Relaxed structures from a DFT study of W(CH3)3 adsorbed on W(110)

They can include metastable forms and reference structures, such as a clean host or a free molecule. Learned potentials proposed many of the starting structures, and made any amorphous part.

A slab (C3H9W65), relaxed in rev-vdW-DF2 with the first 32 atoms held:
77
Lattice="10.9878 0 0 -3.6626 10.3594 0 0 0 25" pbc="T T F"
W 0 0 6
W 2.747 0 6
W 5.494 0 6
W 8.241 0 6
W -0.916 2.59 6
W 1.831 2.59 6
W 4.578 2.59 6
W 7.325 2.59 6
W -1.831 5.18 6
W 0.916 5.18 6
W 3.663 5.18 6
W 6.41 5.18 6
W -2.747 7.769 6
W 0 7.769 6
W 2.747 7.769 6
W 5.494 7.769 6
W 0.916 1.295 8.243
W 3.663 1.295 8.243
W 6.41 1.295 8.243
W 9.156 1.295 8.243
W 0 3.885 8.243
W 2.747 3.885 8.243
W 5.494 3.885 8.243
W 8.241 3.885 8.243
W -0.916 6.475 8.243
W 1.831 6.475 8.243
W 4.578 6.475 8.243
W 7.325 6.475 8.243
W -1.831 9.064 8.243
W 0.916 9.064 8.243
W 3.663 9.064 8.243
W 6.41 9.064 8.243
W 0.935 5.208 10.448
W 2.729 0.012 10.497
W 5.488 0.001 10.488
W 10.981 0 10.491
W 1.822 2.598 10.494
W 4.576 2.588 10.488
W 7.328 2.584 10.491
W 10.071 2.588 10.494
W -1.821 5.174 10.494
W 3.672 5.176 10.487
W 6.427 5.167 10.497
W -0.007 7.777 10.487
W 2.75 7.774 10.494
W 5.497 7.764 10.488
W 8.24 7.767 10.487
W 4.569 10.347 10.471
W 3.659 1.294 12.643
W 6.383 1.28 12.648
W 5.491 3.879 12.644
W 1.835 6.48 12.632
W 7.326 6.471 12.643
W 6.404 9.034 12.647
W -1.836 9.059 12.643
W 3.661 9.063 12.647
W 9.128 1.254 12.671
W 0.042 3.944 12.653
W 2.775 3.887 12.655
W -0.923 6.502 12.655
W 4.584 6.467 12.661
W 0.907 9.067 12.661
W 0.868 1.293 12.835
W 8.255 3.839 12.835
H 1.366 0.457 14.627
H 7.305 4.037 14.628
W -0.817 2.729 14.652
C 0.787 1.282 15.205
C 8.274 3.761 15.207
H 1.58 1.771 15.785
H 8.474 4.67 15.787
H 0.182 0.638 15.871
H 7.864 2.977 15.871
C -0.22 3.565 16.594
H 0.872 3.575 16.724
H -0.588 4.592 16.736
H -0.651 2.937 17.398

A slab (C3H9W65), relaxed in rev-vdW-DF2 with the first 32 atoms held:
77
Lattice="10.9878 0 0 -3.6626 10.3594 0 0 0 25" pbc="T T F"
W 0 0 6
W 2.747 0 6
W 5.494 0 6
W 8.241 0 6
W -0.916 2.59 6
W 1.831 2.59 6
W 4.578 2.59 6
W 7.325 2.59 6
W -1.831 5.18 6
W 0.916 5.18 6
W 3.663 5.18 6
W 6.41 5.18 6
W -2.747 7.769 6
W 0 7.769 6
W 2.747 7.769 6
W 5.494 7.769 6
W 0.916 1.295 8.243
W 3.663 1.295 8.243
W 6.41 1.295 8.243
W 9.156 1.295 8.243
W 0 3.885 8.243
W 2.747 3.885 8.243
W 5.494 3.885 8.243
W 8.241 3.885 8.243
W -0.916 6.475 8.243
W 1.831 6.475 8.243
W 4.578 6.475 8.243
W 7.325 6.475 8.243
W -1.831 9.064 8.243
W 0.916 9.064 8.243
W 3.663 9.064 8.243
W 6.41 9.064 8.243
W 0 0.001 10.487
W 2.743 0.006 10.486
W 1.814 2.603 10.496
W 4.57 2.592 10.486
W 7.309 2.566 10.456
W 10.06 2.594 10.493
W -1.831 5.18 10.498
W 0.91 5.188 10.492
W 3.663 5.18 10.487
W 6.418 5.17 10.493
W -2.737 7.767 10.492
W 0.013 7.788 10.463
W 2.754 7.768 10.486
W 5.512 7.757 10.496
W 1.831 10.358 10.493
W 4.583 10.353 10.486
W 0.914 1.295 12.642
W 6.407 1.292 12.637
W 2.748 3.889 12.642
W 1.859 6.485 12.649
W 4.579 6.473 12.642
W -1.831 9.094 12.649
W 0.917 9.067 12.641
W 6.413 9.067 12.642
W 3.656 1.301 12.66
W 9.159 1.267 12.651
W 8.207 3.838 12.672
W 5.466 3.878 12.651
W -0.885 6.518 12.677
W 3.671 9.06 12.66
W -0.028 3.915 12.832
W 7.363 6.458 12.832
H 0.826 3.439 14.591
H 6.629 7.103 14.591
W 9.13 5.142 14.66
C -0.047 3.939 15.183
C 7.39 6.447 15.183
H -0.398 3.096 15.796
H 0.518 4.646 15.812
H 6.712 5.834 15.795
H 7.868 7.215 15.813
C 8.895 4.809 16.845
H 8.26 3.899 16.873
H -1.17 4.575 17.393
H 8.357 5.595 17.393

A slab (C3H9W65), relaxed in rev-vdW-DF2 with the first 32 atoms held:
77
Lattice="10.9878 0 0 -3.6626 10.3594 0 0 0 25" pbc="T T F"
W 0 0 6
W 2.747 0 6
W 5.494 0 6
W 8.241 0 6
W -0.916 2.59 6
W 1.831 2.59 6
W 4.578 2.59 6
W 7.325 2.59 6
W -1.831 5.18 6
W 0.916 5.18 6
W 3.663 5.18 6
W 6.41 5.18 6
W -2.747 7.769 6
W 0 7.769 6
W 2.747 7.769 6
W 5.494 7.769 6
W 0.916 1.295 8.243
W 3.663 1.295 8.243
W 6.41 1.295 8.243
W 9.156 1.295 8.243
W 0 3.885 8.243
W 2.747 3.885 8.243
W 5.494 3.885 8.243
W 8.241 3.885 8.243
W -0.916 6.475 8.243
W 1.831 6.475 8.243
W 4.578 6.475 8.243
W 7.325 6.475 8.243
W -1.831 9.064 8.243
W 0.916 9.064 8.243
W 3.663 9.064 8.243
W 6.41 9.064 8.243
W 2.742 0.007 10.489
W 5.492 0.001 10.497
W 10.984 0.002 10.482
W 1.827 2.593 10.485
W 4.57 2.592 10.489
W 7.325 2.578 10.485
W 10.062 2.6 10.495
W 0.903 5.186 10.495
W 3.66 5.182 10.482
W 6.412 5.158 10.482
W 9.14 5.191 10.501
W -2.726 7.774 10.482
W 0.011 7.773 10.485
W 2.755 7.767 10.485
W 5.503 7.763 10.486
W 4.583 10.353 10.485
W 6.396 1.28 12.636
W 9.167 1.257 12.64
W 5.46 3.884 12.638
W 1.87 6.477 12.64
W -1.842 9.096 12.638
W 0.926 9.082 12.636
W 0.907 1.314 12.658
W 3.652 1.302 12.661
W -0.007 3.889 12.652
W 2.726 3.886 12.658
W 4.579 6.473 12.662
W 7.319 6.479 12.72
W 3.67 9.06 12.655
W 6.411 9.064 12.663
W 8.218 3.861 12.763
W -0.902 6.504 12.763
H 8.171 2.726 14.534
H 0.156 6.923 14.531
W 8.426 5.697 14.867
C 8.229 3.625 15.26
C -0.671 6.569 15.259
H 7.274 3.536 15.813
H -0.901 7.499 15.815
H 9.075 3.35 15.913
H -0.13 5.859 15.909
H 6.155 6.214 16.328
H 7.182 7.668 16.328
C 7.197 6.567 16.368
H 7.642 6.253 17.337

A slab (C3H9W65), relaxed in rev-vdW-DF2 with the first 32 atoms held:
77
Lattice="10.9878 0 0 -3.6626 10.3594 0 0 0 25" pbc="T T F"
W 0 0 6
W 2.747 0 6
W 5.494 0 6
W 8.241 0 6
W -0.916 2.59 6
W 1.831 2.59 6
W 4.578 2.59 6
W 7.325 2.59 6
W -1.831 5.18 6
W 0.916 5.18 6
W 3.663 5.18 6
W 6.41 5.18 6
W -2.747 7.769 6
W 0 7.769 6
W 2.747 7.769 6
W 5.494 7.769 6
W 0.916 1.295 8.243
W 3.663 1.295 8.243
W 6.41 1.295 8.243
W 9.156 1.295 8.243
W 0 3.885 8.243
W 2.747 3.885 8.243
W 5.494 3.885 8.243
W 8.241 3.885 8.243
W -0.916 6.475 8.243
W 1.831 6.475 8.243
W 4.578 6.475 8.243
W 7.325 6.475 8.243
W -1.831 9.064 8.243
W 0.916 9.064 8.243
W 3.663 9.064 8.243
W 6.41 9.064 8.243
W 0.936 5.208 10.448
W 2.729 0.012 10.497
W 5.488 0.001 10.488
W 10.981 0 10.491
W 1.822 2.598 10.494
W 4.576 2.588 10.487
W 7.328 2.584 10.491
W 10.071 2.588 10.494
W -1.821 5.174 10.495
W 3.671 5.176 10.487
W 6.427 5.167 10.497
W -0.007 7.777 10.487
W 2.75 7.774 10.494
W 5.497 7.764 10.487
W 8.24 7.767 10.487
W 4.569 10.347 10.471
W 3.659 1.295 12.643
W 6.383 1.28 12.647
W 5.491 3.879 12.643
W 1.835 6.48 12.632
W 7.326 6.471 12.643
W 6.404 9.034 12.647
W -1.835 9.059 12.643
W 3.661 9.062 12.648
W 9.128 1.253 12.671
W 0.042 3.945 12.653
W 2.775 3.887 12.655
W -0.923 6.502 12.655
W 4.584 6.467 12.661
W 0.907 9.067 12.661
W 0.869 1.293 12.835
W 8.255 3.84 12.835
H 1.375 0.463 14.625
H 7.303 4.039 14.624
W -0.819 2.727 14.651
C 0.791 1.284 15.203
C 8.272 3.762 15.203
H 1.581 1.779 15.781
H 8.474 4.672 15.782
H 0.19 0.636 15.87
H 7.861 2.98 15.869
C -0.244 3.54 16.611
H 0.847 3.542 16.757
H -0.608 4.567 16.759
H -0.69 2.904 17.4

A slab (C3H9W65), relaxed in rev-vdW-DF2 with the first 32 atoms held:
77
Lattice="10.9878 0 0 -3.6626 10.3594 0 0 0 25" pbc="T T F"
W 0 0 6
W 2.747 0 6
W 5.494 0 6
W 8.241 0 6
W -0.916 2.59 6
W 1.831 2.59 6
W 4.578 2.59 6
W 7.325 2.59 6
W -1.831 5.18 6
W 0.916 5.18 6
W 3.663 5.18 6
W 6.41 5.18 6
W -2.747 7.769 6
W 0 7.769 6
W 2.747 7.769 6
W 5.494 7.769 6
W 0.916 1.295 8.243
W 3.663 1.295 8.243
W 6.41 1.295 8.243
W 9.156 1.295 8.243
W 0 3.885 8.243
W 2.747 3.885 8.243
W 5.494 3.885 8.243
W 8.241 3.885 8.243
W -0.916 6.475 8.243
W 1.831 6.475 8.243
W 4.578 6.475 8.243
W 7.325 6.475 8.243
W -1.831 9.064 8.243
W 0.916 9.064 8.243
W 3.663 9.064 8.243
W 6.41 9.064 8.243
W 2.746 0.018 10.489
W 5.506 0.002 10.489
W 1.82 2.598 10.486
W 4.57 2.587 10.494
W 7.335 2.578 10.492
W 10.067 2.591 10.492
W 0.905 5.185 10.485
W 3.652 5.184 10.477
W 6.397 5.163 10.473
W 9.135 5.178 10.498
W -2.726 7.77 10.487
W 0.007 7.795 10.471
W 2.754 7.769 10.481
W 5.512 7.765 10.499
W -3.654 10.351 10.501
W 4.589 10.355 10.49
W 0.897 1.33 12.644
W 3.665 1.3 12.635
W 5.437 3.859 12.606
W 0.951 9.069 12.633
W 6.417 1.287 12.654
W 9.161 1.273 12.666
W 0.006 3.893 12.669
W 2.728 3.892 12.66
W 8.27 3.868 12.691
W 7.272 6.429 12.73
W -0.853 6.515 12.708
W 1.861 6.475 12.663
W 4.529 6.474 12.655
W 6.412 9.027 12.69
W 3.681 9.064 12.662
W -1.828 9.08 12.761
C 7.466 5.159 14.635
H -1.788 10.153 14.585
H 7.816 4.047 14.659
W -2.196 7.161 14.726
H 6.467 5.09 15.091
C -1.875 9.215 15.245
H 8.15 5.444 15.515
H -0.945 9.26 15.838
H -2.746 9.459 15.882
H -0.833 5.281 16.434
C -1.054 6.357 16.391
H -0.093 6.897 16.418
H -1.621 6.628 17.307
